Relaxed point defects in B12SiC2 (Cm)

Each is one defect in a periodic cell, named by the atoms that it adds and removes. Nearby atoms may have rearranged, and its site needn't be the most stable one. Unless it was free, the lattice is the bulk crystal's, which may come from another functional.

Si in place of one B atom (B95C16Si9, charge +3), loosely relaxed in r2SCAN:
120
Lattice="-8.8927 -5.6982 -0.0002 8.8927 -5.6982 0.0002 -5.7198 0 9.4186" pbc="T T T"
B -4.458 -8.53 0.006
B 0.01 -5.698 0.001
B -4.458 -2.865 0.009
B 0.883 -9.868 0.583
B 0.919 -7.201 0.591
B -3.523 -7.037 0.579
B 5.335 -7.047 0.599
B -3.52 -4.36 0.581
B 5.341 -4.351 0.595
B 0.921 -4.194 0.591
B 0.881 -1.526 0.582
B -0.565 -0.928 1.448
B -0.563 -10.46 1.451
B -1.991 -9.514 1.545
B -4.955 -7.601 1.503
B -1.958 -7.587 1.534
B 3.89 -7.639 1.492
B -0.53 -6.62 1.451
B -0.531 -4.77 1.451
B -4.948 -3.792 1.506
B -1.95 -3.804 1.535
B 3.893 -3.755 1.491
B -1.997 -1.883 1.537
B -6.497 -6.674 1.559
B 2.462 -6.677 1.556
B -6.497 -4.735 1.56
B 2.462 -4.725 1.552
B -3.486 -10.034 2.372
B 0.888 -9.889 2.369
B 0.953 -7.175 2.362
B -3.43 -7.087 2.372
B -3.421 -4.307 2.371
B 0.954 -4.22 2.361
B 0.886 -1.506 2.368
B -3.488 -1.361 2.371
B -8.903 -5.697 2.831
B 0.089 -5.697 2.834
B -4.331 -8.556 2.867
Si -5.202 -5.696 2.89
B 1.85 -5.698 2.941
B -4.329 -2.838 2.87
B -2.578 -8.568 2.952
B -7.209 -5.7 2.984
B -2.576 -2.824 2.953
C -3.41 -5.693 3.244
C 0.825 -8.541 3.253
C 5.273 -5.697 3.255
C 0.823 -2.856 3.252
B -0.497 -8.539 3.848
B 3.935 -5.697 3.822
B -0.5 -2.856 3.846
C -1.84 -8.551 4.404
C -6.383 -5.699 4.405
C 2.598 -5.698 4.399
C -1.84 -2.842 4.407
Si -0.799 -5.7 4.548
Si -5.265 -8.55 4.554
Si -9.762 -5.698 4.559
Si -5.261 -2.849 4.557
B -7.292 -8.544 4.7
B -2.846 -5.695 4.707
B 6.014 -5.696 4.729
B -7.29 -2.85 4.701
B -1.96 -9.883 5.315
B -1.94 -7.216 5.31
B -6.39 -7.023 5.279
B 2.493 -7.035 5.299
B -6.382 -4.372 5.276
B 2.493 -4.361 5.297
B -1.942 -4.18 5.311
B -1.96 -1.509 5.315
B -3.408 -10.468 6.182
B -7.853 -7.614 6.16
B 1.052 -7.632 6.152
B -3.393 -6.629 6.167
B -3.397 -4.761 6.169
B -7.85 -3.778 6.158
B 1.054 -3.757 6.158
B -3.407 -0.92 6.183
B -4.838 -9.512 6.266
B -4.839 -7.561 6.268
B -9.291 -6.673 6.26
B -0.403 -6.691 6.256
B -9.292 -4.725 6.258
B -0.404 -4.712 6.258
B -4.833 -3.834 6.273
B -4.84 -1.886 6.267
B -6.355 -10.023 7.069
B -10.799 -7.18 7.08
B -1.899 -7.186 7.078
B -6.346 -7.053 7.07
B -6.346 -4.339 7.072
B -10.798 -4.214 7.081
B -1.9 -4.209 7.079
B -6.358 -1.371 7.074
B -7.22 -8.535 7.533
B -11.652 -5.697 7.547
B -2.771 -5.696 7.537
B -7.219 -2.858 7.537
B -9.897 -5.698 7.649
B -1.011 -5.698 7.644
B -5.467 -8.541 7.651
B -5.465 -2.854 7.651
C -2.037 -8.551 7.973
C -6.472 -5.697 7.96
C 2.401 -5.694 7.966
C -2.037 -2.845 7.971
B -3.388 -8.54 8.504
B -7.805 -5.697 8.525
B 1.049 -5.697 8.514
B -3.388 -2.857 8.504
C -4.712 -8.546 9.112
C -9.143 -5.697 9.113
C -0.282 -5.705 9.118
C -4.712 -2.849 9.113
Si -8.147 -8.548 9.232
Si -12.597 -5.701 9.227
Si -3.681 -5.7 9.249
Si -8.146 -2.849 9.233
B 3.173 -5.697 9.413

Si in place of one B atom (B95C16Si9, charge -1), loosely relaxed in r2SCAN:
120
Lattice="-8.8927 -5.6982 -0.0002 8.8927 -5.6982 0.0002 -5.7198 0 9.4186" pbc="T T T"
B 0.01 -5.706 0.001
B 4.444 -2.847 0.001
B 0.919 -9.885 0.599
B 0.921 -7.206 0.589
B -3.534 -7.04 0.583
B 5.367 -7.019 0.561
B 5.357 -4.352 0.585
B -3.517 -4.332 0.562
B 0.925 -4.194 0.584
B 0.919 -1.504 0.589
B -0.548 -10.466 1.441
B -0.524 -4.774 1.447
B -0.54 -0.909 1.429
B -1.987 -9.516 1.533
B -4.982 -7.625 1.47
B -1.978 -7.59 1.527
B 3.925 -7.61 1.46
B 2.476 -6.669 1.545
B -0.534 -6.622 1.457
B 2.471 -4.731 1.543
B -1.935 -3.784 1.5
B 3.912 -3.766 1.463
B -4.923 -3.745 1.465
B -1.964 -1.848 1.492
B -6.435 -6.687 1.575
B -6.395 -4.75 1.634
B -3.372 -4.31 2.307
B -3.428 -1.327 2.31
B -3.491 -10.018 2.362
B -7.962 -7.19 2.363
B 0.96 -7.184 2.362
B -3.473 -7.052 2.353
B -7.972 -4.225 2.372
B 0.963 -4.226 2.358
B -4.349 -8.534 2.839
B -8.861 -5.7 2.815
B 0.095 -5.702 2.831
B -4.297 -2.762 2.825
B -2.591 -8.546 2.927
B 1.858 -5.709 2.938
B -2.566 -2.807 2.905
B -7.14 -5.731 3.004
C -3.518 -5.683 3.186
C 5.294 -5.695 3.236
C 0.816 -8.551 3.254
C 0.821 -2.864 3.251
Si -5.147 -5.077 3.604
B -0.509 -8.547 3.834
B 3.957 -5.766 3.809
B -0.511 -2.857 3.821
C -1.85 -8.555 4.399
C 2.618 -5.727 4.395
C -1.844 -2.838 4.393
Si -5.286 -8.528 4.539
C -6.524 -5.754 4.504
Si -0.834 -5.699 4.537
Si -5.284 -2.969 4.472
Si -9.731 -5.706 4.554
B -2.861 -5.696 4.676
B -7.313 -2.869 4.735
B 1.58 -2.878 4.725
B -2.864 -0.007 4.715
B -1.965 -9.897 5.303
B -1.953 -7.202 5.286
B -6.45 -7.069 5.322
B 2.506 -7.07 5.306
B 2.511 -4.375 5.293
B -1.959 -4.193 5.285
B -1.963 -1.508 5.302
B -6.533 -4.4 5.363
B -3.413 -6.619 6.149
B -3.421 -10.483 6.171
B -4.852 -9.523 6.249
B -7.87 -7.671 6.197
B 1.049 -7.605 6.168
B -3.425 -4.791 6.152
B -0.403 -4.74 6.248
B -7.894 -3.755 6.226
B 1.046 -3.802 6.178
B -4.87 -1.915 6.216
B -3.426 -0.936 6.165
B -4.86 -7.581 6.252
B -9.301 -6.69 6.265
B -0.394 -6.662 6.252
B -9.316 -4.726 6.269
B -4.885 -3.851 6.266
B -6.35 -10.047 7.071
B -10.815 -7.185 7.071
B -1.909 -7.179 7.055
B -6.372 -7.093 7.085
B -6.394 -4.339 7.091
B -10.823 -4.227 7.071
B -1.915 -4.222 7.056
B -6.345 -1.38 7.069
B -11.68 -5.707 7.549
B -2.774 -5.706 7.529
B -7.219 -8.581 7.553
B -5.459 -8.559 7.645
B -9.919 -5.703 7.647
B -1.014 -5.695 7.635
B -5.459 -2.857 7.635
B -7.228 -2.831 7.552
C -2.034 -8.547 7.951
C -6.492 -5.72 7.973
C 2.442 -5.711 7.959
C -2.043 -2.859 7.956
B -3.37 -8.546 8.516
B 1.1 -5.776 8.531
B -7.828 -5.677 8.533
B -3.386 -2.856 8.505
C -4.697 -8.552 9.113
C -9.166 -5.691 9.107
C -0.253 -5.677 9.086
C -4.708 -2.845 9.107
Si -8.143 -8.558 9.242
Si -3.682 -5.701 9.244
Si -8.115 -2.813 9.215
Si -12.558 -5.698 9.285
B -1.251 -8.534 9.405
B -14.587 -5.696 9.412

Si in place of one B atom (B95C16Si9, charge -3), loosely relaxed in r2SCAN:
120
Lattice="-8.8927 -5.6982 -0.0002 8.8927 -5.6982 0.0002 -5.7198 0 9.4186" pbc="T T T"
B -0.002 -5.695 0.015
B 5.367 -7.011 0.548
B 0.845 -9.832 0.597
B 0.907 -7.198 0.584
B -3.536 -7.032 0.582
B -3.529 -4.324 0.566
B 5.348 -4.345 0.58
B 0.918 -4.177 0.589
B 0.93 -1.468 0.565
B -4.989 -7.625 1.424
B 3.92 -7.575 1.418
B -6.43 -6.698 1.404
B -4.964 -3.694 1.421
B -0.527 -0.912 1.417
B -0.574 -10.455 1.464
B -2.01 -9.508 1.54
B -2.001 -7.566 1.539
B 2.458 -6.653 1.534
B -0.543 -6.608 1.466
B -0.542 -4.757 1.454
B 2.446 -4.72 1.537
B -6.442 -4.588 1.481
B -1.977 -3.793 1.505
B 3.896 -3.763 1.453
B -1.971 -1.859 1.515
B 0.893 -9.839 2.319
B -3.46 -4.302 2.319
B 0.936 -1.518 2.296
B -3.467 -1.333 2.306
B -3.511 -10.012 2.358
B 0.949 -7.161 2.367
B -3.523 -7.031 2.371
B 0.933 -4.201 2.374
B -4.373 -8.527 2.827
B -8.869 -5.685 2.813
B 0.081 -5.683 2.836
B -4.339 -2.754 2.786
B -2.613 -8.538 2.928
B 1.847 -5.698 2.936
B -2.592 -2.829 2.913
Si -6.905 -5.687 3.056
C -3.631 -5.658 3.209
C 5.28 -5.691 3.226
C 0.803 -2.834 3.245
C 0.823 -8.524 3.265
B -0.503 -8.586 3.846
B 3.955 -5.778 3.814
B -0.535 -2.522 3.849
B -4.832 -5.189 4.019
C -1.855 -8.573 4.391
C 2.617 -5.745 4.393
C -1.879 -2.872 4.397
Si -5.28 -8.55 4.545
Si -9.722 -5.84 4.496
Si -0.865 -5.683 4.524
Si -5.195 -3.145 4.467
C -6.166 -5.718 4.646
B -2.892 -5.692 4.691
B -7.252 -2.89 4.726
B 1.582 -2.857 4.704
B -2.854 -0.032 4.699
B -1.944 -9.935 5.284
B -1.959 -7.218 5.29
B 2.526 -7.11 5.295
B 2.507 -4.386 5.288
B -1.979 -4.198 5.289
B -2.015 -1.554 5.304
B -6.367 -7.087 5.369
B -6.469 -4.39 5.451
B -3.395 -10.495 6.144
B -7.852 -7.665 6.18
B 1.056 -7.622 6.158
B -0.407 -6.678 6.236
B -3.413 -6.649 6.171
B -9.31 -4.771 6.209
B -3.44 -4.802 6.185
B -0.417 -4.741 6.236
B -7.888 -3.783 6.211
B 1.04 -3.795 6.159
B -4.869 -1.944 6.197
B -3.435 -0.956 6.17
B -4.838 -9.539 6.258
B -4.847 -7.623 6.276
B -9.304 -6.715 6.263
B -4.891 -3.843 6.339
B -10.81 -7.21 7.046
B -10.789 -4.243 7.034
B -6.357 -10.051 7.063
B -1.925 -7.213 7.07
B -6.358 -7.111 7.108
B -6.398 -4.326 7.146
B -1.927 -4.239 7.059
B -6.351 -1.391 7.054
B -7.219 -8.589 7.548
B -11.677 -5.734 7.51
B -2.774 -5.73 7.54
B -9.923 -5.714 7.624
B -1.017 -5.707 7.626
B -7.247 -2.833 7.561
B -5.456 -8.571 7.666
B -5.473 -2.845 7.66
C -2.049 -8.584 7.932
C 2.425 -5.715 7.941
C -6.498 -5.732 7.989
C -2.048 -2.871 7.952
B 1.087 -5.782 8.507
B -7.843 -5.683 8.527
B -3.397 -2.807 8.494
B -3.378 -8.915 8.55
C -4.721 -8.525 9.113
C -9.177 -5.686 9.098
C -0.252 -5.666 9.08
C -4.714 -2.819 9.11
Si -8.141 -8.553 9.245
Si -3.698 -5.712 9.239
Si -12.556 -5.531 9.17
Si -8.138 -2.811 9.219
B -5.7 -11.369 9.404
B -1.271 -8.527 9.374
B -1.271 -2.854 9.405

Si in place of one B atom (B95C16Si9, charge -5), loosely relaxed in r2SCAN:
120
Lattice="-8.8927 -5.6982 -0.0002 8.8927 -5.6982 0.0002 -5.7198 0 9.4186" pbc="T T T"
B -0.002 -5.674 0.029
B 0.82 -9.776 0.549
B 5.363 -6.998 0.536
B 0.967 -1.425 0.543
B 0.891 -7.16 0.591
B -3.531 -7.023 0.584
B -3.507 -4.304 0.563
B 5.342 -4.328 0.592
B 0.916 -4.155 0.602
B -0.564 -10.428 1.447
B -4.988 -7.601 1.43
B 3.928 -7.57 1.41
B -6.421 -6.662 1.39
B -4.934 -3.678 1.407
B -0.497 -0.877 1.411
B -2.008 -9.495 1.541
B -2 -7.547 1.548
B -0.545 -6.581 1.48
B 2.459 -6.638 1.537
B -0.542 -4.734 1.47
B -6.353 -4.595 1.508
B -1.965 -3.772 1.516
B 3.897 -3.743 1.468
B 2.443 -4.693 1.551
B -1.921 -1.85 1.561
B 0.909 -9.807 2.261
B -7.919 -7.162 2.298
B -3.44 -4.287 2.328
B -3.466 -1.329 2.3
B -3.506 -10.001 2.367
B 0.952 -7.139 2.372
B -3.525 -7.014 2.377
B 0.919 -4.158 2.395
B -4.372 -8.51 2.838
B -8.801 -5.61 2.778
B -4.325 -2.745 2.778
B -2.609 -8.534 2.935
B 0.082 -5.662 2.852
B 1.847 -5.682 2.942
B -2.587 -2.818 2.936
Si -6.871 -5.623 3.064
C 0.828 -8.512 3.249
C 5.278 -5.688 3.225
C -3.631 -5.644 3.228
C 0.774 -2.786 3.254
B -0.489 -8.595 3.841
B 3.963 -5.773 3.825
B -0.638 -2.363 3.787
B -4.937 -5.165 3.909
C -1.838 -8.604 4.392
Si -9.709 -6.013 4.399
C 2.62 -5.755 4.398
Si -5.216 -3.165 4.425
C -1.919 -2.908 4.425
Si -0.864 -5.699 4.541
Si -5.287 -8.558 4.55
C -6.192 -5.75 4.677
B -2.891 -5.711 4.692
B -7.258 -2.896 4.726
B 1.561 -2.857 4.695
B -2.839 -0.071 4.705
B -1.908 -9.994 5.268
B -1.949 -7.246 5.298
B 2.523 -7.126 5.295
B 2.511 -4.394 5.291
B -1.992 -4.223 5.293
B -2.07 -1.618 5.336
B -6.377 -7.108 5.383
B -6.466 -4.41 5.45
B -3.372 -10.521 6.139
B -7.859 -7.685 6.185
B 1.056 -7.643 6.162
B -3.416 -6.663 6.174
B -9.314 -4.812 6.176
B -3.436 -4.828 6.19
B -0.422 -4.754 6.243
B -7.892 -3.806 6.204
B 1.037 -3.808 6.157
B -4.879 -1.962 6.194
B -3.445 -0.981 6.188
B -4.823 -9.554 6.277
B -4.849 -7.633 6.278
B -9.304 -6.728 6.258
B -0.406 -6.699 6.263
B -4.881 -3.849 6.317
B -10.777 -4.279 7.031
B -6.349 -1.409 7.049
B -1.949 -7.249 7.086
B -6.363 -7.129 7.118
B 2.526 -4.368 7.066
B -6.388 -4.34 7.139
B -1.93 -4.264 7.069
B -1.928 -1.54 7.05
B -11.651 -5.772 7.505
B -7.222 -8.603 7.552
B -9.902 -5.733 7.607
B -2.78 -5.749 7.551
B -1.019 -5.726 7.639
B -7.24 -2.857 7.557
B -5.468 -2.852 7.649
B -5.46 -8.574 7.671
C -2.087 -8.626 7.95
C 2.406 -5.735 7.939
C -6.491 -5.738 7.995
C -2.044 -2.897 7.968
B 1.06 -5.834 8.515
B -7.838 -5.684 8.52
B -3.385 -2.816 8.514
B -3.466 -8.99 8.551
C -4.768 -8.462 9.12
C -9.166 -5.676 9.097
C -0.27 -5.642 9.096
Si -12.545 -5.443 9.136
C -4.71 -2.805 9.106
Si -8.122 -2.773 9.226
Si -8.134 -8.546 9.252
Si -3.698 -5.693 9.251
B -5.703 -11.353 9.39
B -10.157 -8.547 9.416
B -1.266 -8.528 9.361

Si in place of one B atom (B95C16Si9, charge +2, atomic moments summing to 0.7 μB), loosely relaxed in r2SCAN:
120
Lattice="-8.8927 -5.6982 -0.0002 8.8927 -5.6982 0.0002 -5.7198 0 9.4186" pbc="T T T"
B -4.457 -8.535 0.004
B 0.013 -5.697 0
B -4.458 -2.859 0.006
B 0.889 -9.87 0.587
B 0.922 -7.199 0.591
B -3.521 -7.04 0.578
B 5.34 -7.045 0.596
B -3.519 -4.355 0.579
B 5.343 -4.351 0.594
B 0.922 -4.195 0.59
B 0.888 -1.523 0.586
B -0.564 -10.463 1.446
B -0.564 -0.926 1.444
B -1.991 -9.515 1.537
B -4.952 -7.61 1.501
B -1.954 -7.599 1.525
B 3.896 -7.634 1.486
B -0.53 -6.619 1.451
B -0.531 -4.771 1.45
B -4.947 -3.782 1.503
B -1.948 -3.795 1.526
B 3.898 -3.758 1.486
B -1.995 -1.88 1.531
B -6.479 -6.665 1.575
B 2.464 -6.675 1.557
B -6.479 -4.74 1.576
B 2.463 -4.725 1.553
B -3.486 -10.033 2.369
B 0.889 -9.893 2.369
B 0.953 -7.174 2.362
B -3.417 -7.083 2.357
B -3.411 -4.31 2.357
B 0.953 -4.221 2.362
B 0.889 -1.501 2.369
B -3.488 -1.362 2.369
B -8.91 -5.697 2.823
B 0.087 -5.697 2.833
B -4.329 -8.55 2.863
B -2.575 -8.565 2.944
B 1.848 -5.697 2.942
B -4.328 -2.843 2.864
B -2.573 -2.828 2.944
B -7.224 -5.697 2.998
Si -5.208 -5.702 2.994
C -3.427 -5.694 3.219
C 0.822 -8.54 3.255
C 5.272 -5.697 3.256
C 0.821 -2.856 3.254
B -0.501 -8.536 3.849
B 3.933 -5.698 3.82
B -0.503 -2.859 3.847
C -1.843 -8.551 4.406
C -6.401 -5.699 4.411
C 2.598 -5.698 4.4
C -1.843 -2.843 4.407
Si -0.814 -5.699 4.549
Si -5.264 -8.546 4.56
Si -9.761 -5.699 4.559
Si -5.262 -2.853 4.56
B -7.294 -8.547 4.707
B -2.85 -5.696 4.704
B 6.017 -5.697 4.73
B -7.294 -2.847 4.708
B -1.962 -9.884 5.313
B -1.944 -7.207 5.303
B -6.399 -7.03 5.288
B 2.496 -7.037 5.298
B -6.395 -4.365 5.286
B 2.497 -4.359 5.297
B -1.945 -4.187 5.304
B -1.961 -1.509 5.313
B -3.409 -10.47 6.184
B -7.851 -7.622 6.166
B 1.048 -7.626 6.161
B -3.4 -6.619 6.162
B -3.402 -4.772 6.163
B -7.849 -3.769 6.165
B 1.05 -3.765 6.164
B -3.408 -0.92 6.185
B -4.842 -9.517 6.267
B -4.842 -7.562 6.264
B -9.29 -6.674 6.258
B -0.396 -6.679 6.257
B -9.292 -4.725 6.255
B -0.397 -4.72 6.256
B -4.839 -3.836 6.267
B -4.845 -1.881 6.266
B -6.355 -10.026 7.069
B -10.799 -7.18 7.078
B -1.901 -7.181 7.071
B -6.352 -7.059 7.071
B -6.351 -4.335 7.072
B -10.799 -4.215 7.078
B -1.902 -4.215 7.071
B -6.357 -1.369 7.071
B -7.219 -8.543 7.535
B -2.769 -5.697 7.537
B -7.219 -2.851 7.537
B -5.464 -8.542 7.649
B -11.652 -5.697 7.551
B -9.896 -5.697 7.647
B -1.01 -5.697 7.642
B -5.464 -2.852 7.648
C -2.037 -8.548 7.967
C -6.472 -5.698 7.96
C 2.406 -5.697 7.966
C -2.037 -2.848 7.966
B -3.386 -8.539 8.502
B -7.805 -5.697 8.527
B 1.05 -5.698 8.51
B -3.387 -2.858 8.501
C -4.708 -8.546 9.114
C -9.143 -5.697 9.111
C -0.278 -5.701 9.118
C -4.709 -2.848 9.113
Si -8.148 -8.553 9.23
Si -12.585 -5.7 9.243
Si -3.676 -5.7 9.249
Si -8.147 -2.845 9.231
B -5.714 0.001 9.411

Si in place of one B atom (B95C16Si9, charge -2, atomic moments summing to 0.5 μB), loosely relaxed in r2SCAN:
120
Lattice="-8.8927 -5.6982 -0.0002 8.8927 -5.6982 0.0002 -5.7198 0 9.4186" pbc="T T T"
B -0.001 -5.703 0.012
B 0.882 -9.861 0.582
B 0.903 -7.204 0.588
B -3.539 -7.033 0.584
B 5.364 -7.011 0.551
B -3.525 -4.327 0.562
B 5.351 -4.349 0.578
B 0.915 -4.189 0.585
B 0.91 -1.495 0.573
B -0.566 -10.457 1.449
B -4.986 -7.638 1.432
B 3.918 -7.582 1.421
B -6.436 -6.738 1.439
B -4.959 -3.708 1.415
B -0.547 -0.91 1.427
B -2.005 -9.511 1.536
B -2.002 -7.568 1.539
B 2.458 -6.662 1.534
B -0.547 -6.614 1.465
B -0.542 -4.765 1.451
B 2.454 -4.731 1.536
B -6.432 -4.611 1.466
B -1.977 -3.798 1.502
B 3.901 -3.77 1.452
B -1.983 -1.856 1.515
B 0.896 -9.851 2.319
B -3.461 -4.308 2.316
B 0.915 -1.526 2.312
B -3.473 -1.335 2.311
B -3.506 -10.016 2.356
B 0.948 -7.17 2.367
B -3.523 -7.034 2.373
B 0.948 -4.221 2.361
B -4.367 -8.535 2.828
B -8.872 -5.693 2.818
B 0.083 -5.69 2.834
B -4.344 -2.764 2.786
B -2.61 -8.537 2.927
B 1.849 -5.707 2.936
B -2.599 -2.831 2.904
Si -6.904 -5.688 3.06
C -3.631 -5.659 3.208
C 5.278 -5.691 3.228
C 0.811 -2.857 3.245
C 0.822 -8.534 3.262
B -0.506 -8.575 3.847
B 3.949 -5.774 3.809
B -0.532 -2.726 3.822
B -4.827 -5.188 4.023
C -1.858 -8.557 4.393
C 2.615 -5.743 4.393
C -1.874 -2.856 4.392
Si -5.275 -8.553 4.544
Si -9.738 -5.748 4.524
Si -0.865 -5.684 4.525
Si -5.195 -3.14 4.465
C -6.165 -5.714 4.646
B -2.893 -5.685 4.688
B -7.253 -2.891 4.726
B 1.589 -2.863 4.711
B -2.865 -0.019 4.701
B -1.964 -9.908 5.291
B -1.963 -7.206 5.285
B 2.528 -7.109 5.291
B 2.507 -4.386 5.29
B -1.981 -4.193 5.293
B -1.98 -1.527 5.296
B -6.365 -7.085 5.364
B -6.471 -4.387 5.452
B -3.412 -10.493 6.155
B -7.85 -7.654 6.175
B 1.06 -7.616 6.155
B -0.398 -6.666 6.234
B -3.413 -6.64 6.168
B -3.443 -4.795 6.183
B -9.312 -4.744 6.238
B -0.416 -4.732 6.236
B -7.886 -3.772 6.219
B 1.041 -3.791 6.162
B -4.864 -1.941 6.194
B -3.425 -0.952 6.158
B -4.847 -9.54 6.257
B -4.847 -7.619 6.271
B -9.299 -6.696 6.252
B -4.891 -3.84 6.339
B -10.808 -4.234 7.047
B -6.36 -10.05 7.067
B -10.809 -7.196 7.053
B -1.908 -7.19 7.056
B -6.358 -7.105 7.103
B -6.397 -4.324 7.148
B -1.926 -4.228 7.058
B -6.345 -1.387 7.05
B -7.222 -8.58 7.548
B -11.683 -5.717 7.52
B -2.772 -5.722 7.538
B -9.924 -5.708 7.631
B -1.015 -5.697 7.627
B -7.241 -2.825 7.56
B -5.462 -8.57 7.656
B -5.471 -2.843 7.659
C -2.037 -8.56 7.929
C 2.424 -5.716 7.942
C -6.496 -5.73 7.988
C -2.05 -2.862 7.951
B -3.37 -8.697 8.523
B 1.08 -5.79 8.5
B -7.838 -5.685 8.533
B -3.402 -2.822 8.492
C -4.715 -8.539 9.106
C -9.176 -5.688 9.097
C -0.255 -5.669 9.08
C -4.719 -2.834 9.113
Si -8.144 -8.552 9.244
Si -3.697 -5.71 9.24
Si -12.571 -5.642 9.209
Si -8.134 -2.806 9.219
B -5.712 -11.383 9.402
B -1.263 -8.521 9.382
B -1.273 -2.855 9.405

Si in place of one B atom (B95C16Si9, charge -4, atomic moments summing to 0.5 μB), loosely relaxed in r2SCAN:
120
Lattice="-8.8927 -5.6982 -0.0002 8.8927 -5.6982 0.0002 -5.7198 0 9.4186" pbc="T T T"
B -0.002 -5.686 0.022
B 5.365 -7.006 0.543
B 0.84 -9.805 0.582
B 0.899 -7.181 0.589
B -3.531 -7.028 0.581
B -3.521 -4.314 0.562
B 5.346 -4.338 0.586
B 0.918 -4.166 0.595
B 0.95 -1.445 0.557
B -4.985 -7.612 1.426
B 3.923 -7.572 1.411
B -6.421 -6.676 1.398
B -4.952 -3.685 1.41
B -0.511 -0.893 1.419
B -0.567 -10.44 1.459
B -2.009 -9.503 1.541
B -1.999 -7.559 1.543
B -0.544 -6.593 1.474
B 2.457 -6.646 1.536
B -0.542 -4.744 1.462
B 2.444 -4.706 1.544
B -6.405 -4.585 1.491
B -1.973 -3.783 1.509
B 3.897 -3.753 1.46
B -1.946 -1.854 1.536
B 0.899 -9.821 2.299
B -7.932 -7.187 2.299
B -3.453 -4.296 2.319
B -3.466 -1.332 2.303
B -3.508 -10.007 2.362
B 0.951 -7.147 2.37
B -3.521 -7.023 2.374
B 0.926 -4.176 2.386
B -4.371 -8.518 2.832
B 0.082 -5.67 2.844
B -8.829 -5.647 2.801
B -4.335 -2.751 2.78
B -2.61 -8.537 2.932
B 1.847 -5.688 2.94
B -2.593 -2.826 2.923
Si -6.882 -5.648 3.051
C -3.633 -5.65 3.218
C 5.279 -5.69 3.224
C 0.823 -8.513 3.261
C 0.784 -2.806 3.252
B -0.498 -8.588 3.847
B 3.959 -5.778 3.818
B -0.597 -2.428 3.81
B -4.885 -5.181 3.968
C -1.848 -8.59 4.394
C 2.619 -5.75 4.396
Si -5.208 -3.153 4.446
C -1.905 -2.894 4.41
Si -5.284 -8.555 4.549
Si -9.716 -5.928 4.454
Si -0.866 -5.689 4.533
C -6.181 -5.734 4.656
B -2.895 -5.701 4.693
B -7.256 -2.894 4.728
B 1.571 -2.856 4.698
B -2.848 -0.053 4.701
B -1.926 -9.967 5.274
B -1.956 -7.231 5.294
B 2.524 -7.117 5.295
B 2.511 -4.389 5.289
B -1.987 -4.212 5.292
B -2.044 -1.59 5.316
B -6.372 -7.097 5.375
B -6.468 -4.4 5.451
B -3.383 -10.509 6.141
B -7.854 -7.676 6.182
B 1.056 -7.632 6.161
B -3.417 -6.656 6.173
B -0.408 -6.689 6.25
B -9.31 -4.796 6.19
B -3.439 -4.816 6.188
B -0.419 -4.748 6.24
B -7.891 -3.794 6.209
B 1.039 -3.802 6.157
B -4.873 -1.953 6.196
B -3.44 -0.968 6.178
B -4.828 -9.548 6.27
B -4.85 -7.63 6.276
B -9.302 -6.725 6.261
B -4.886 -3.845 6.327
B -10.781 -4.263 7.03
B -1.92 -1.528 7.046
B -6.36 -10.059 7.064
B -1.938 -7.231 7.078
B -6.36 -7.121 7.113
B -6.393 -4.333 7.144
B -1.929 -4.253 7.064
B -6.348 -1.399 7.052
B -11.663 -5.755 7.506
B -2.777 -5.74 7.546
B -7.22 -8.597 7.55
B -9.913 -5.726 7.615
B -1.018 -5.718 7.633
B -7.243 -2.843 7.56
B -5.457 -8.574 7.67
B -5.47 -2.847 7.655
C -2.069 -8.607 7.937
C 2.419 -5.725 7.941
C -6.494 -5.736 7.992
C -2.047 -2.885 7.959
B -3.423 -8.952 8.542
B 1.079 -5.81 8.514
B -7.84 -5.681 8.522
B -3.392 -2.811 8.503
C -4.742 -8.497 9.118
C -9.172 -5.681 9.096
C -0.258 -5.656 9.087
C -4.712 -2.809 9.11
Si -8.136 -8.552 9.249
Si -3.7 -5.705 9.247
Si -12.549 -5.49 9.15
Si -8.132 -2.792 9.224
B -5.7 -11.359 9.4
B -1.268 -8.526 9.364
B -1.266 -2.852 9.41
